Relaxed point defects in Hg2CdTe2S (Cmc21)

Each is one defect in a periodic cell, named by the atoms that it adds and removes. Nearby atoms may have rearranged, and its site needn't be the most stable one. Unless it was free, the lattice is the bulk crystal's, which may come from another functional.

One interstitial F atom (Cd16FHg32S16Te32, charge -1), relaxed in r2SCAN+rVV10:
97
Lattice="0 -15.36 0 -13.3606 -7.68 0 0 -7.68 -14.6133" pbc="T T T"
Hg -8.784 -25.469 -14.508
S -13.344 -28.057 -13.795
Te -11.223 -24.319 -13.774
S -6.654 -24.232 -13.77
Te -8.839 -20.462 -13.781
Te -4.495 -20.489 -13.784
Te -11.191 -16.645 -13.791
Te -2.138 -16.644 -13.818
S -6.675 -16.542 -13.785
Te -4.519 -12.79 -13.794
S -0.001 -12.699 -13.78
Te -2.175 -8.971 -13.807
Te -8.823 -12.827 -13.741
Cd -13.33 -27.983 -11.26
Cd -6.643 -24.127 -11.243
Cd -13.358 -20.313 -11.244
Cd -6.709 -16.462 -11.241
Hg -11.262 -24.427 -10.956
Hg -8.77 -20.582 -10.967
Hg -4.549 -20.617 -10.965
Hg -2.053 -16.756 -11.005
Hg -11.224 -16.743 -10.969
Hg -4.583 -12.911 -10.968
Hg -2.105 -9.087 -10.989
Hg -8.79 -12.944 -10.914
Te -8.823 -25.572 -10.164
S -13.351 -18.004 -10.183
Te -4.492 -17.901 -10.207
S -13.345 -25.698 -10.135
S -6.667 -21.834 -10.139
Te -2.125 -21.756 -10.13
Te -11.192 -21.735 -10.117
Te -8.832 -17.903 -10.082
S -6.667 -14.173 -10.126
Te -11.209 -14.066 -10.071
Te -2.157 -14.072 -10.127
Te -4.512 -10.226 -10.103
Cd -0.016 -10.434 -7.655
Cd -13.304 -25.777 -7.592
Cd -6.681 -21.896 -7.597
Cd -6.711 -14.29 -7.572
Hg -4.442 -17.85 -7.406
Hg -8.752 -10.107 -7.352
Hg -11.239 -21.588 -7.284
Hg -2.12 -13.955 -7.295
Hg -4.597 -10.105 -7.267
Hg -2.046 -6.294 -7.301
Hg -8.741 -17.639 -7.221
Hg -11.161 -13.975 -7.207
S -6.524 -16.601 -6.578
Te -11.168 -24.298 -6.486
Te -4.481 -20.509 -6.489
Te -8.819 -20.416 -6.479
Te -11.246 -16.684 -6.48
Te -2.094 -16.65 -6.465
Te -4.539 -12.809 -6.464
S -13.32 -12.707 -6.487
Te -8.786 -12.744 -6.451
S -0.009 -12.699 -6.493
Te -2.145 -8.984 -6.476
S -6.675 -8.821 -6.483
F -8.834 -15.349 -4.875
Cd -7.023 -16.291 -4.075
Cd -13.348 -20.229 -3.956
Cd -0.042 -4.924 -3.953
Cd -6.689 -8.78 -3.939
Hg -8.793 -20.708 -3.671
Hg -11.042 -16.737 -3.662
Hg -11.259 -9.113 -3.667
Hg -2.156 -16.821 -3.627
Hg -8.771 -13.069 -3.615
Hg -4.531 -12.913 -3.626
Hg -2.056 -9.08 -3.645
Hg -4.6 -5.124 -3.649
S -13.305 -17.957 -2.854
Te -4.685 -17.778 -2.923
Te -2.108 -14.08 -2.851
Te -8.833 -10.278 -2.863
Te -11.241 -21.768 -2.837
Te -11.26 -14.053 -2.813
S -6.609 -14.129 -2.75
Te -4.507 -10.205 -2.831
S -6.65 -6.496 -2.827
Te -2.202 -6.363 -2.841
S -0.016 -2.647 -2.819
Te -8.803 -18.048 -2.708
Cd -13.346 -18.106 -0.336
Cd -13.355 -10.41 -0.276
Cd -6.671 -6.576 -0.291
Cd -6.681 -14.258 -0.233
Hg -4.577 -17.804 -0.122
Hg -8.766 -10.091 -0.063
Hg -11.237 -21.62 -0.017
Hg -2.075 -13.952 -0.038
Hg -11.259 -13.942 -0.01
Hg -4.582 -10.117 -0.004
Hg -2.092 -6.262 -0.021

One interstitial P atom (Cd8Hg16PS8Te16, charge -3), relaxed in r2SCAN+rVV10:
49
Lattice="0 -7.68 7.3066 0 -7.68 -7.3066 13.3606 0 0" pbc="T T T"
Cd 0.015 -4.622 -4.233
Cd 6.84 -9.331 -3.902
Hg 2.234 -9.019 -3.834
Hg 11.511 -8.772 -3.692
Hg 8.738 -5.455 -3.641
Hg 4.552 -5.443 -3.592
Te 1.943 -6.334 -3.06
S 0.105 -10.298 -2.986
S 6.659 -6.76 -3.014
Te 11.371 -6.114 -2.97
Te 4.419 -10.158 -2.646
Te 9.24 -9.889 -2.55
Cd 0.005 -10.455 -0.482
Cd 6.576 -6.559 -0.496
Hg 1.745 -6.365 -0.262
Cd 0.01 -2.716 -0.287
Hg 8.674 -2.378 -0.176
Hg 2.22 -13.968 -0.063
Hg 10.937 -6.23 -0.083
Cd 6.483 -14.212 -0.023
Hg 11.148 -13.967 0.067
Hg 4.554 -9.74 0.074
Hg 4.768 -2.711 0.096
Hg 8.862 -9.937 0.22
Te 4.234 -5.391 0.527
S 0.01 -12.739 0.595
Te 2.277 -1.326 0.664
Te 8.756 -12.734 0.823
Te 8.571 -5.049 0.786
S 13.217 -5.002 0.758
Te 11.151 -1.315 0.782
Te 4.444 -12.576 0.901
Te 1.997 -8.962 0.884
Te 11.398 -8.948 0.871
S 6.734 -8.72 0.931
S 6.649 -1.179 0.878
P 6.86 -4.216 2.73
Cd 0.027 -4.923 3.266
Cd 6.674 -8.995 3.444
Hg 4.881 -5.41 3.596
Hg 2.219 -8.929 3.736
Hg 11.324 -8.948 3.678
Hg 8.642 -5.213 4.086
Te 8.954 -10.349 4.371
Te 2.308 -6.221 4.391
Te 4.498 -10.388 4.507
S 0.084 -10.199 4.485
Te 11.181 -6.264 4.495
S 6.653 -7.01 4.885

One interstitial P atom (Cd8Hg16PS8Te16, charge -1), loosely relaxed in r2SCAN+rVV10:
49
Lattice="0 -7.68 7.3066 0 -7.68 -7.3066 13.3606 0 0" pbc="T T T"
Cd 6.648 -8.797 -4.016
Hg 4.485 -5.319 -3.907
Hg 2.091 -8.792 -3.761
Hg 11.179 -9.159 -3.725
Hg 8.685 -5.132 -3.749
Cd 13.127 -4.911 -3.156
S 0.045 -10.271 -3.115
S 6.641 -6.486 -2.945
Te 8.759 -10.218 -2.78
Te 4.456 -10.084 -2.777
Te 10.96 -6.5 -2.714
Te 2.252 -6.331 -2.483
Hg 1.522 -13.872 -1.022
Cd 13.233 -10.287 -0.596
Cd 6.647 -6.637 -0.433
Cd 6.644 -14.242 -0.27
Hg 8.549 -2.586 -0.076
Hg 4.353 -2.403 -0.078
Cd 0.113 -2.652 0.009
Hg 4.66 -10.404 0.096
Hg 8.804 -10.111 0.071
Hg 11.283 -6.232 0.149
Hg 2.42 -6.44 0.305
Hg 11.413 -14.092 0.425
P 13.347 -12.612 0.361
Te 4.286 -13.061 0.616
Te 2.141 -9.158 0.714
S 0.119 -5.076 0.721
Te 8.85 -12.844 0.768
S 6.623 -8.876 0.778
Te 8.776 -5.221 0.845
Te 11.018 -1.447 0.791
S 6.579 -1.217 0.761
Te 2.162 -0.95 0.759
Te 11.224 -8.958 0.895
Te 4.73 -5.015 0.87
S 1.106 -12.538 2.06
Cd 6.581 -8.711 3.31
Cd 0.137 -4.986 3.27
Hg 1.977 -9.647 3.448
Hg 11.217 -8.869 3.744
Hg 8.891 -5.232 3.685
Hg 4.788 -5.007 3.747
Te 2.439 -6.629 3.813
Te 4.521 -10.311 4.4
Te 8.785 -10.148 4.424
S 6.76 -6.479 4.48
Te 11.312 -6.235 4.608
S 13.246 -10.131 4.77

One interstitial P atom (Cd8Hg16PS8Te16, charge +1), relaxed in r2SCAN+rVV10:
49
Lattice="0 -7.68 7.3066 0 -7.68 -7.3066 13.3606 0 0" pbc="T T T"
P 4.215 -6.619 -4.508
Cd 13.312 -4.891 -4.145
Cd 6.451 -8.596 -3.91
Hg 11.073 -9.162 -3.703
Hg 9.11 -5.217 -3.652
Hg 1.943 -9.34 -3.616
Te 2.111 -6.501 -3.125
Hg 5.333 -4.873 -3.111
S 13.179 -10.484 -2.922
Te 4.458 -10.305 -2.782
Te 8.656 -10.186 -2.834
Te 11.418 -6.494 -2.828
S 7.2 -6.58 -2.553
Cd 13.255 -10.535 -0.406
Cd 0.016 -2.838 -0.4
Hg 1.857 -14.18 -0.269
Cd 6.471 -14.238 -0.246
Cd 6.925 -6.669 -0.067
Hg 2.261 -6.257 -0.148
Hg 11.085 -14.061 -0.007
Hg 8.897 -10.227 -0.047
Hg 4.614 -9.826 0.006
Hg 11.217 -6.299 -0.021
Hg 8.788 -2.403 0.012
Hg 4.582 -2.36 0.135
Te 2.067 -8.993 0.644
S 0.076 -5.134 0.649
S 13.258 -12.803 0.675
Te 4.637 -5.146 0.742
Te 4.158 -12.83 0.762
Te 11.231 -8.998 0.825
Te 2.081 -1.398 0.832
Te 11.259 -1.372 0.799
Te 8.717 -12.875 0.867
S 6.77 -8.984 0.922
S 6.697 -1.158 0.866
Te 8.943 -5.062 0.962
Cd 13.328 -5.03 3.172
Hg 2.02 -9.157 3.442
Cd 6.726 -8.72 3.44
Hg 4.587 -5.317 3.561
Hg 11.212 -9.074 3.651
Hg 8.831 -5.197 3.798
Te 2.134 -6.462 4.279
S 13.346 -10.37 4.378
Te 8.834 -10.243 4.507
S 6.68 -6.438 4.527
Te 11.234 -6.41 4.479
Te 4.488 -10.028 4.571

One interstitial P atom (Cd8Hg16PS8Te16, charge +3), loosely relaxed in r2SCAN+rVV10:
49
Lattice="0 -7.68 7.3066 0 -7.68 -7.3066 13.3606 0 0" pbc="T T T"
Te 2.174 -8.763 -6.24
P 3.82 -7.306 -4.972
Cd 6.451 -8.69 -4.081
Cd 0.228 -5.05 -3.967
Hg 9.008 -5.205 -3.717
Hg 11.015 -8.959 -3.647
Hg 2.071 -9.688 -3.248
Hg 5.111 -4.762 -3.154
Te 2.493 -6.492 -3.018
S 13.111 -10.373 -2.879
Te 8.653 -10.153 -2.889
S 6.839 -6.49 -2.86
Te 11.361 -6.348 -2.815
Te 4.615 -10.379 -2.679
Hg 1.767 -13.731 -0.453
Cd 13.088 -10.554 -0.365
Cd 13.053 -2.896 -0.441
Cd 6.539 -14.276 -0.272
Cd 6.858 -6.63 -0.323
Hg 11.096 -14.005 -0.057
Hg 8.902 -10.232 -0.116
Hg 11.203 -6.31 -0.012
Hg 4.463 -2.386 0.036
Hg 8.826 -2.447 0.004
Hg 4.581 -9.564 0.06
Hg 2.21 -6.353 0.428
Te 1.989 -9.101 0.728
S 0.055 -5.067 0.723
Te 4.638 -5.122 0.74
S 6.665 -1.242 0.731
Te 8.733 -12.854 0.816
S 13.244 -12.768 0.836
S 6.806 -8.894 0.827
Te 4.274 -12.935 0.944
Te 11.179 -8.965 0.865
Te 8.872 -5.109 0.872
Te 11.232 -1.294 0.85
Cd 6.812 -8.667 3.345
Cd 13.25 -4.935 3.255
Hg 1.939 -9.103 3.57
Hg 4.771 -5.368 3.558
Hg 11.173 -9.154 3.672
Hg 8.919 -5.148 3.697
Te 2.197 -6.358 4.209
S 13.337 -10.419 4.405
Te 8.786 -10.263 4.511
Te 4.469 -9.873 4.498
Te 11.248 -6.456 4.465
S 6.813 -6.442 4.516

One interstitial P atom (Cd8Hg16PS8Te16, atomic moments summing to 0.6 μB), loosely relaxed in r2SCAN+rVV10:
49
Lattice="0 -7.68 7.3066 0 -7.68 -7.3066 13.3606 0 0" pbc="T T T"
Cd 6.64 -8.784 -4.016
Hg 11.129 -9.163 -3.759
Hg 4.476 -5.267 -3.786
Hg 2.112 -8.888 -3.709
Hg 8.661 -5.162 -3.677
Cd 13.067 -4.904 -3.223
S 13.357 -10.261 -3.116
S 6.597 -6.496 -2.919
Te 4.473 -10.163 -2.833
Te 8.751 -10.235 -2.805
Te 10.946 -6.512 -2.717
Te 2.147 -6.338 -2.633
Cd 0.016 -10.308 -0.618
Hg 2.135 -14.174 -0.514
Cd 6.666 -6.65 -0.403
Cd 6.652 -14.326 -0.338
Hg 4.628 -2.496 -0.145
Hg 4.6 -10.249 0.004
Hg 8.823 -10.115 0.027
Cd 13.35 -2.679 -0.035
Hg 8.769 -2.55 -0.016
Hg 11.213 -6.392 0.134
P 0.154 -12.774 0.202
Hg 2.184 -6.337 0.214
Hg 11.286 -13.777 0.308
Te 4.451 -12.948 0.706
Te 8.747 -12.827 0.818
Te 2.153 -9.04 0.753
S 6.663 -8.903 0.761
Te 8.784 -5.211 0.845
Te 4.621 -5.124 0.784
S 13.334 -5.077 0.772
Te 2.267 -1.292 0.79
S 6.685 -1.243 0.764
Te 11.097 -1.227 0.783
Te 11.283 -9.106 0.88
S 0.948 -12.132 1.957
Cd 6.63 -8.732 3.281
Cd 13.331 -4.975 3.317
Hg 1.987 -9.28 3.581
Hg 4.722 -5.105 3.613
Hg 11.198 -8.989 3.733
Hg 8.84 -5.247 3.678
Te 2.273 -6.458 4.048
Te 4.5 -10.242 4.362
S 6.703 -6.49 4.443
Te 8.769 -10.179 4.46
Te 11.216 -6.336 4.589
S 13.272 -10.152 4.746

One interstitial P atom (Cd8Hg16PS8Te16, charge +2, atomic moments summing to 0.5 μB), relaxed in r2SCAN+rVV10:
49
Lattice="0 -7.68 7.3066 0 -7.68 -7.3066 13.3606 0 0" pbc="T T T"
P 4.225 -6.649 -4.638
Cd 0.092 -4.959 -4.134
Cd 6.429 -8.714 -3.984
Hg 11.04 -9.138 -3.729
Hg 9.261 -5.23 -3.686
Hg 1.979 -9.207 -3.539
Te 2.342 -6.366 -3.056
S 13.207 -10.399 -2.951
Hg 5.627 -4.765 -2.987
Te 4.44 -10.318 -2.779
Te 8.652 -10.2 -2.847
Te 11.497 -6.514 -2.804
S 7.16 -6.615 -2.655
Cd 13.187 -10.569 -0.452
Cd 0 -2.859 -0.413
Hg 1.759 -14.299 -0.251
Cd 6.422 -14.214 -0.238
Hg 8.935 -10.267 -0.072
Cd 6.913 -6.701 -0.12
Hg 11.053 -14.042 0.012
Hg 4.656 -9.636 -0.049
Hg 11.141 -6.378 -0.001
Hg 8.799 -2.377 0.004
Hg 4.553 -2.319 -0.004
Hg 2.205 -6.265 0.343
Te 2.054 -9.047 0.602
S 13.267 -12.81 0.684
Te 4.662 -5.121 0.729
S 13.349 -5.134 0.693
Te 4.146 -12.784 0.764
Te 11.256 -1.363 0.782
S 6.662 -1.17 0.799
Te 8.692 -12.886 0.872
S 6.811 -8.988 0.922
Te 11.231 -9.038 0.871
Te 8.899 -5.065 0.925
Te 2.071 -1.45 0.869
Cd 13.337 -4.978 3.223
Hg 1.78 -9.043 3.388
Cd 6.657 -8.735 3.451
Hg 4.703 -5.332 3.536
Hg 11.125 -9.075 3.709
Hg 8.872 -5.221 3.752
Te 2.192 -6.432 4.303
S 13.271 -10.413 4.37
Te 4.373 -10.094 4.436
Te 8.766 -10.286 4.504
S 6.732 -6.464 4.544
Te 11.26 -6.41 4.501
